Relaxed crystal structures

NaCaFeH6 (F-43m), relaxed in r2SCAN:
{"group": "F-43m", "cell": {"a": 7.029}, "sites": [["Na", "4a", 0, 0, 0], ["Ca", "4b", 0.5, 0.5, 0.5], ["Fe", "4c", 0.25, 0.25, 0.25], ["H", "24g", 0.0251, 0.25, 0.25]]}

NaFeO2 (I-42d), relaxed in r2SCAN:
{"group": "I-42d", "cell": {"a": 5.058, "c": 8.319}, "sites": [["Na", "4a", 0, 0, 0], ["Fe", "4b", 0, 0, 0.5], ["O", "8d", 0.3247, 0.25, 0.125]]}

Na2Fe2OSe2 (I4/mmm), relaxed in r2SCAN:
{"group": "I4/mmm", "cell": {"a": 4.081, "c": 14.649}, "sites": [["Na", "4e", 0, 0, 0.1717], ["Fe", "4c", 0, 0.5, 0], ["Se", "4e", 0, 0, 0.376], ["O", "2a", 0, 0, 0]]}

RbNaFe2O4 (I-4), relaxed in r2SCAN:
{"group": "I-4", "cell": {"a": 5.492, "c": 8.063}, "sites": [["Na", "2a", 0, 0, 0], ["Rb", "2c", 0, 0.5, 0.25], ["Fe", "2b", 0, 0, 0.5], ["Fe", "2d", 0, 0.5, 0.75], ["O", "8g", 0.3647, 0.2357, 0.1129]]}

RbFeO2 (I-42d), relaxed in r2SCAN:
{"group": "I-42d", "cell": {"a": 5.791, "c": 8.003}, "sites": [["Rb", "4a", 0, 0, 0], ["Fe", "4b", 0, 0, 0.5], ["O", "8d", 0.3982, 0.25, 0.125]]}

Na2FeON (I212121), relaxed in r2SCAN:
{"group": "I2_12_12_1", "cell": {"a": 5.381, "b": 5.383, "c": 8.73}, "sites": [["Na", "4a", 0.8993, 0, 0.25], ["Na", "4b", 0.25, 0.8423, 0], ["Fe", "4c", 0, 0.25, 0.8658], ["N", "4a", 0.3428, 0, 0.25], ["O", "4b", 0.25, 0.4138, 0]]}

NaFeF3 (Cmcm), relaxed in r2SCAN:
{"group": "Cmcm", "cell": {"a": 3.125, "b": 10.144, "c": 7.325}, "sites": [["Na", "4c", 0, 0.2488, 0.25], ["Fe", "4a", 0, 0, 0], ["F", "4c", 0, 0.915, 0.25], ["F", "8f", 0, 0.6309, 0.057]]}

NaFeSe2 (I-42d), relaxed in r2SCAN:
{"group": "I-42d", "cell": {"a": 6.466, "c": 10.126}, "sites": [["Na", "4a", 0, 0, 0], ["Fe", "4b", 0, 0, 0.5], ["Se", "8d", 0.3185, 0.25, 0.125]]}

Na2FeNS (I212121), relaxed in r2SCAN:
{"group": "I2_12_12_1", "cell": {"a": 5.789, "b": 5.671, "c": 9.884}, "sites": [["Na", "4a", -0.0616, 0, 0.25], ["Na", "4b", 0.25, 0.9162, 0], ["Fe", "4c", 0, 0.25, 0.8319], ["N", "4a", 0.3543, 0, 0.25], ["S", "4b", 0.25, 0.4349, 0]]}

NaFeS2 (I-42d), relaxed in HSE06:
{"group": "I-42d", "cell": {"a": 6.18, "c": 9.786}, "sites": [["Na", "4a", 0, 0, 0], ["Fe", "4b", 0, 0, 0.5], ["S", "8d", 0.3208, 0.25, 0.125]]}

NaFeO2 (I-42d), relaxed in HSE06:
{"group": "I-42d", "cell": {"a": 5.075, "c": 8.393}, "sites": [["Na", "4a", 0, 0, 0], ["Fe", "4b", 0, 0, 0.5], ["O", "8d", 0.3264, 0.25, 0.125]]}

NaFeS2 (I222), relaxed in r2SCAN:
{"group": "I222", "cell": {"a": 6.901, "b": 11.028, "c": 5.515}, "sites": [["Na", "4h", 0, 0.6922, 0.5], ["Fe", "2a", 0, 0, 0], ["Fe", "2c", 0, 0, 0.5], ["S", "8k", 0.1799, 0.1131, 0.2513]]}
